W2ZnSi3 (P4mm)

W2ZnSi3 was modelled from W2GaSi3 (P4mm; itself a constructed crystal) by replacing Ga by Zn.

Method
Our DFT code relaxed the cell in r2SCAN, with our DFT code's soft PAW datasets, plane waves to 500 eV, Gaussian smearing of 0.1 eV. A copy was also relaxed with PBEsol (our DFT code).

Computing times, on virtual CPUs of a shared AMD EPYC server
Method | k-points | One run
r2SCAN (our DFT code) | 13×13×5 | 57 s on 1 CPU
PBEsol (our DFT code) | 13×13×5 | 32 s on 1 CPU
mBEEF (VASP) | 13×13×5 | not given
SCAN (GPAW) | 13×13×5 | not given
HSE06 (our DFT code) | 11×11×4 | 46 s on 4 CPUs
HSE03 (our DFT code) | 11×11×4 | 50 s on 4 CPUs
One run is the wall time to compute the 6-atom cell from scratch, at fixed geometry with those k-points, plus any analysis of its bands, orbitals and charges, which differs between methods.

The plasma energy is the unscreened one, from the bands' slopes on the Fermi surface, which was sampled on a fine grid of its own, and not on the k-mesh. It is not the plasmon's energy, which is shifted by transitions between bands. Among metals that have been measured, Drude fits to optical data mostly come within 10% of such values for simple and noble metals. They are up to about 40% lower for transition metals and their compounds, and lower still for strongly correlated ones. The mean over directions is a root mean square. Spin-orbit coupling can matter with W: in tests on metals with 5d elements, it lowered the plasma energy by 5% typically and 17% at most. The resistivity is only the part that phonons cause in a perfect, ordered crystal, by the Boltzmann equation with harmonic phonons and no thermal expansion. In tests, half of 74 compounds measured 1.1 to 2 times r2SCAN's value, or 1.2 to 2.1 times PBEsol's, in part from their defects. A quarter measured more, carbides often several times as much, and a few about a third less than was computed. Spin-orbit coupling is left out, and can matter with W: in tests with Ta, W, Re, Ir and Pt, leaving it out put the resistivity 4 to 36% low. With a mean free path under about 3 nm a real metal's resistivity begins to saturate. That is left out, and may be why PBEsol puts titanium's and vanadium's about 25% high. The mean over directions is the inverse of the mean conductivity, and is near a polycrystal's value.

Structure
The crystal is tetragonal (P4mm). Its primitive cell in extended XYZ format, in Å:
6
Lattice="3.1938 0 0 0 3.1938 0 0 0 8.137" pbc="T T T"
Si 0 0 2.69
Si 1.597 1.597 1.317
Si 1.597 1.597 6.742
Zn 0 0 5.407
W 0 0 0.035
W 1.597 1.597 3.9

Properties
Formation energy (eV/atom): r2SCAN gives −0.033, PBEsol gives −0.155
Volume per atom (Å³): r2SCAN gives 13.83, PBEsol gives 13.74
Resistivity from phonons at 300 K (mean over directions), in μΩ cm: PBEsol gives 89.4
Drude plasma energy (mean over directions), in eV: r2SCAN gives 3.73, PBEsol gives 3.71

It has no band gap in r2SCAN, and the states at the Fermi level are mainly W d. It has none in HSE06 or HSE03 either.

Stability
At 0 K, r2SCAN finds an imaginary vibration in a supercell of 192 atoms, which may only come from too few k-points, though PBEsol finds no imaginary vibration in a supercell of 192 atoms.